Relaxed surfaces of Hf3Sn (P63/mmc)

Miller indices refer to the conventional cell with roughly a = 6.3 Å, c = 5.1 Å. A slab's termination, or an adsorbate's site, needn't be the most stable one. Unless it was free, the lattice is the bulk crystal's, which may come from another functional.

A (10-10) slab (18 Hf and 6 Sn atoms), relaxed in r2SCAN:
24
Lattice="5.0793 0 0 0 6.2477 0 0 0 29.4284" pbc="T T F"
Sn 3.809 0 7.46
Hf 3.809 3.124 7.623
Hf 1.27 1.549 8.414
Hf 1.27 4.699 8.414
Hf 3.809 1.562 10.251
Hf 3.809 4.686 10.251
Sn 1.27 0 11.103
Hf 1.27 3.124 11.09
Hf 3.809 0 12.936
Sn 3.809 3.124 12.928
Hf 1.27 1.564 13.79
Hf 1.27 4.684 13.79
Hf 3.809 1.564 15.638
Hf 3.809 4.684 15.638
Hf 1.27 0 16.492
Sn 1.27 3.124 16.501
Sn 3.809 0 18.325
Hf 3.809 3.124 18.338
Hf 1.27 1.562 19.178
Hf 1.27 4.686 19.178
Hf 3.809 1.549 21.014
Hf 3.809 4.699 21.014
Hf 1.27 3.124 21.805
Sn 1.27 0 21.968

A (0001) slab (18 Hf and 6 Sn atoms), relaxed in r2SCAN:
24
Lattice="6.2477 0 0 -3.1238 5.4106 0 0 0 27.6983" pbc="T T F"
Sn 3.124 1.804 7.279
Hf 0 1.827 7.588
Hf -1.541 4.497 7.588
Hf 1.541 4.497 7.588
Hf 1.562 0.902 10.007
Hf 4.685 0.902 10.007
Hf 3.124 3.607 10.007
Sn 0 3.607 10.074
Hf 0 1.801 12.601
Sn 3.124 1.804 12.556
Hf -1.564 4.51 12.601
Hf 1.564 4.51 12.601
Hf 1.56 0.9 15.097
Hf 4.688 0.9 15.097
Sn 0 3.607 15.143
Hf 3.124 3.61 15.097
Sn 3.124 1.804 17.625
Hf 0 1.804 17.692
Hf -1.561 4.509 17.692
Hf 1.561 4.509 17.692
Hf 1.582 0.914 20.11
Hf 4.665 0.914 20.11
Hf 3.124 3.583 20.11
Sn 0 3.607 20.42

A (30-31) slab (42 Hf and 14 Sn atoms), relaxed in r2SCAN:
56
Lattice="6.2477 0 0 3.1238 16.17 0 0 0 26.0473" pbc="T T F"
Sn 6.248 2.423 7.52
Hf 4.678 15.901 7.625
Hf 7.818 15.901 7.625
Hf 3.124 2.279 7.713
Sn 3.124 10.288 8.219
Hf 6.248 10.142 8.403
Hf 4.738 12.88 8.415
Hf 7.757 12.88 8.415
Sn 6.248 7.142 9.056
Hf 3.124 7.345 9.111
Hf 1.58 4.46 9.223
Hf 4.668 4.46 9.223
Sn 3.124 14.96 10.076
Hf 6.248 15 10.075
Hf 1.547 1.459 10.152
Hf 4.701 1.459 10.152
Hf 4.696 9.28 10.834
Hf 7.799 9.28 10.834
Hf 3.124 12.014 10.89
Sn 6.248 11.98 10.894
Hf 1.586 6.256 11.667
Hf 4.661 6.256 11.667
Hf 3.124 3.548 11.816
Sn 6.248 3.588 11.762
Hf 4.677 14.064 12.627
Hf 7.818 14.064 12.627
Sn 3.124 0.58 12.681
Hf 6.248 0.596 12.678
Hf 3.124 8.332 13.369
Sn 6.248 8.348 13.366
Hf 4.677 11.034 13.421
Hf 7.818 11.034 13.421
Hf 6.248 5.38 14.232
Sn 3.124 5.34 14.285
Hf 1.537 2.673 14.38
Hf 4.71 2.673 14.38
Hf 3.124 13.084 15.158
Sn 6.248 13.118 15.154
Hf 4.696 15.818 15.213
Hf 7.799 15.818 15.213
Hf 1.577 7.469 15.895
Hf 4.671 7.469 15.895
Sn 3.124 10.138 15.971
Hf 6.248 10.098 15.972
Hf 1.544 4.468 16.824
Hf 4.703 4.468 16.824
Hf 6.248 1.583 16.937
Sn 3.124 1.786 16.992
Hf 4.738 12.218 17.632
Hf 7.757 12.218 17.632
Hf 6.248 14.956 17.645
Sn 3.124 14.81 17.828
Hf 6.248 6.649 18.335
Hf 4.678 9.197 18.422
Hf 7.818 9.197 18.422
Sn 3.124 6.505 18.528

A (20-21) slab (30 Hf and 10 Sn atoms), relaxed in r2SCAN:
40
Lattice="6.2477 0 0 3.1238 11.5097 0 0 0 24.9494" pbc="T T F"
Sn 3.124 0.377 7.395
Hf 6.248 0.213 7.58
Hf 4.731 6.049 7.601
Hf 7.764 6.049 7.601
Sn 3.124 8.702 7.82
Hf 1.503 2.926 7.928
Hf 4.744 2.926 7.928
Hf 6.248 8.831 7.879
Sn 3.124 4.781 9.863
Hf 6.248 4.773 9.914
Hf 4.684 10.545 9.89
Hf 7.811 10.545 9.89
Hf 4.709 7.441 10.242
Hf 7.786 7.441 10.242
Hf 3.124 1.741 10.257
Sn 6.248 1.686 10.283
Hf 1.584 3.488 12.302
Hf 4.664 3.488 12.302
Sn 3.124 9.239 12.261
Hf 6.248 9.196 12.313
Hf 1.584 0.391 12.647
Hf 4.664 0.391 12.647
Hf 3.124 6.193 12.636
Sn 6.248 6.149 12.688
Hf 3.124 2.138 14.693
Sn 6.248 2.193 14.667
Hf 4.662 7.948 14.708
Hf 7.833 7.948 14.708
Hf 3.124 10.616 15.035
Hf 1.56 4.844 15.059
Hf 4.687 4.844 15.059
Sn 6.248 10.608 15.086
Hf 1.503 0.953 17.021
Hf 4.744 0.953 17.021
Hf 3.124 6.558 17.07
Sn 6.248 6.687 17.129
Hf 4.641 9.339 17.348
Hf 7.855 9.339 17.348
Hf 6.248 3.666 17.37
Sn 3.124 3.502 17.554
